Relaxed structures: Pnma YF3(010) on I-42d CuInS2(110)

3 cells of YF3(010) on 2 of CuInS2(110), with [101] along [1-10]; the film is strained by +4.2% and −0.1% in the plane and −0.9% along its normal. The learned potential PET-MAD placed the film on the substrate, for up to three pairs of terminations. DFT then relaxed up to 6 Å on each side of the interface, with the rest of the substrate held and the rest of the film rigid, and the same atoms of each slab alone.

The strained slab of Pnma YF3(010) alone (108 F and 36 Y atoms), relaxed in r2SCAN+rVV10:
144
Lattice="4.4591 6.3681 0 -9.0945 6.3681 0 0 0 33.6" pbc="T T F"
F -0.23 1.767 7.081
F -3.928 4.957 7.076
F 0.589 4.957 7.076
F -4.806 8.135 7.081
F -0.288 8.135 7.081
F -3.987 11.325 7.076
F -2.639 2.57 8.231
F -6.039 5.758 8.248
F -1.521 5.758 8.248
F 2.996 5.758 8.248
F -7.215 8.938 8.231
F -2.698 8.938 8.231
Y -0.629 3.572 8.314
Y -8.081 6.76 8.315
Y -3.563 6.76 8.315
Y 0.955 6.76 8.315
Y -5.205 9.94 8.314
Y -0.688 9.94 8.314
F -0.291 1.718 9.63
F -3.851 4.894 9.631
F 0.667 4.895 9.631
F -4.868 8.086 9.63
F -0.35 8.086 9.63
F -3.909 11.263 9.631
F -1.556 3.784 10.423
F -7.159 6.982 10.426
F -2.641 6.982 10.426
F 1.877 6.982 10.426
F -6.132 10.152 10.423
F -1.615 10.152 10.423
Y -1.183 1.917 11.721
F -3.656 2.941 11.73
F 0.862 2.941 11.73
Y -2.956 5.1 11.72
Y 1.562 5.1 11.72
F -5.048 6.115 11.731
F -0.53 6.115 11.731
F 3.987 6.115 11.731
Y -5.759 8.285 11.721
Y -1.241 8.285 11.721
F -3.715 9.309 11.73
Y -3.015 11.468 11.72
F -1.522 3.81 12.984
F -7.188 7.004 12.988
F -2.67 7.004 12.988
F 1.848 7.004 12.988
F -6.099 10.178 12.984
F -1.581 10.178 12.984
F -0.361 1.72 13.841
F -3.787 4.892 13.837
F 0.731 4.892 13.837
F -4.937 8.088 13.841
F -0.419 8.088 13.841
F -3.846 11.26 13.837
F -2.763 2.601 15.104
F 1.755 2.601 15.104
Y -0.716 3.617 15.106
F -5.912 5.793 15.104
F -1.394 5.793 15.104
F 3.124 5.793 15.104
Y -8.016 6.797 15.106
Y -3.498 6.797 15.106
Y 1.02 6.797 15.106
F -2.821 8.969 15.104
Y -5.293 9.985 15.106
Y -0.775 9.985 15.106
F -0.359 1.719 16.373
F -3.788 4.894 16.374
F 0.729 4.894 16.374
F -4.935 8.087 16.373
F -0.418 8.087 16.373
F -3.847 11.262 16.374
F -1.52 3.811 17.228
F -7.188 7.005 17.225
F -2.671 7.005 17.225
F 1.847 7.005 17.225
F -6.097 10.179 17.228
F -1.579 10.179 17.228
Y -1.166 1.912 18.493
F -3.639 2.929 18.494
F 0.879 2.929 18.494
Y -2.961 5.099 18.493
Y 1.557 5.099 18.493
F -5.065 6.104 18.493
F -0.548 6.104 18.493
F 3.97 6.104 18.493
Y -5.742 8.28 18.493
Y -1.225 8.28 18.493
F -3.697 9.297 18.494
Y -3.019 11.468 18.493
F -1.522 3.81 19.758
F -7.188 7.004 19.763
F -2.67 7.004 19.763
F 1.848 7.004 19.763
F -6.099 10.178 19.758
F -1.581 10.178 19.758
F -0.361 1.72 20.616
F -3.787 4.892 20.612
F 0.731 4.892 20.612
F -4.937 8.088 20.616
F -0.419 8.088 20.616
F -3.846 11.26 20.612
F -2.75 2.594 21.87
F 1.768 2.594 21.87
Y -0.706 3.615 21.887
F -5.922 5.788 21.873
F -1.404 5.788 21.873
F 3.114 5.788 21.873
Y -8.015 6.799 21.889
Y -3.497 6.799 21.889
Y 1.021 6.799 21.889
F -2.809 8.962 21.87
Y -5.282 9.983 21.887
Y -0.764 9.983 21.887
F -0.332 1.745 23.177
F -3.813 4.917 23.173
F 0.705 4.917 23.173
F -4.908 8.113 23.177
F -0.391 8.113 23.177
F -3.871 11.285 23.173
F -1.586 3.816 23.986
F -7.123 7.006 23.982
F -2.605 7.006 23.982
F 1.912 7.006 23.982
F -6.162 10.184 23.986
F -1.644 10.184 23.986
Y -1.246 1.954 25.3
Y -2.898 5.133 25.297
Y 1.62 5.133 25.297
Y -5.823 8.322 25.3
Y -1.305 8.322 25.3
Y -2.956 11.501 25.297
F -3.759 2.963 25.383
F 0.758 2.963 25.383
F -4.934 6.141 25.364
F -0.416 6.141 25.364
F 4.102 6.141 25.364
F -3.818 9.331 25.383
F -1.647 3.758 26.544
F -6.224 10.126 26.544
F -1.706 10.126 26.544
F -7.046 6.934 26.551
F -2.528 6.934 26.551
F 1.99 6.934 26.551
